Relaxed crystal structures

In2O3 (Ia-3), relaxed in r2SCAN:
{"group": "Ia-3", "cell": {"a": 10.158}, "sites": [["In", "8a", 0, 0, 0], ["In", "24d", 0.2839, 0, 0.25], ["O", "48e", 0.0954, 0.1402, 0.6321]]}

Mg3N2 (Ia-3), relaxed in r2SCAN:
{"group": "Ia-3", "cell": {"a": 9.932}, "sites": [["Mg", "48e", 0.0978, 0.139, 0.6323], ["N", "8a", 0, 0, 0], ["N", "24d", 0.2808, 0, 0.25]]}

Mg3P2 (Ia-3), relaxed in r2SCAN:
{"group": "Ia-3", "cell": {"a": 12.011}, "sites": [["Mg", "48e", 0.1038, 0.1362, 0.6299], ["P", "8a", 0, 0, 0], ["P", "24d", 0.2737, 0, 0.25]]}

Pm2O3 (Ia-3), relaxed in r2SCAN:
{"group": "Ia-3", "cell": {"a": 11.032}, "sites": [["Pm", "8a", 0, 0, 0], ["Pm", "24d", 0.2811, 0, 0.25], ["O", "48e", 0.1001, 0.1407, 0.6288]]}

Tm2S3 (Ia-3), relaxed in r2SCAN:
{"group": "Ia-3", "cell": {"a": 12.488}, "sites": [["Tm", "8a", 0, 0, 0], ["Tm", "24d", 0.2981, 0, 0.25], ["S", "48e", 0.0892, 0.1434, 0.6335]]}

Yb2S3 (Ia-3), relaxed in r2SCAN:
{"group": "Ia-3", "cell": {"a": 12.542}, "sites": [["Yb", "8a", 0, 0, 0], ["Yb", "24d", 0.2944, 0, 0.25], ["S", "48e", 0.0907, 0.1424, 0.6333]]}

Sr3N2 (Ia-3), relaxed in r2SCAN:
{"group": "Ia-3", "cell": {"a": 12.257}, "sites": [["Sr", "48e", 0.095, 0.1395, 0.6331], ["N", "8a", 0, 0, 0], ["N", "24d", 0.2933, 0, 0.25]]}

Li3N (P6/mmm), relaxed in r2SCAN:
{"group": "P6/mmm", "cell": {"a": 3.61, "c": 3.856}, "sites": [["N", "1a", 0, 0, 0], ["Li", "1b", 0, 0, 0.5], ["Li", "2c", "1/3", "2/3", 0]]}

Tl2O3 (Ia-3), relaxed in r2SCAN:
{"group": "Ia-3", "cell": {"a": 10.604}, "sites": [["Tl", "8a", 0, 0, 0], ["Tl", "24d", 0.2831, 0, 0.25], ["O", "48e", 0.0958, 0.1387, 0.6329]]}
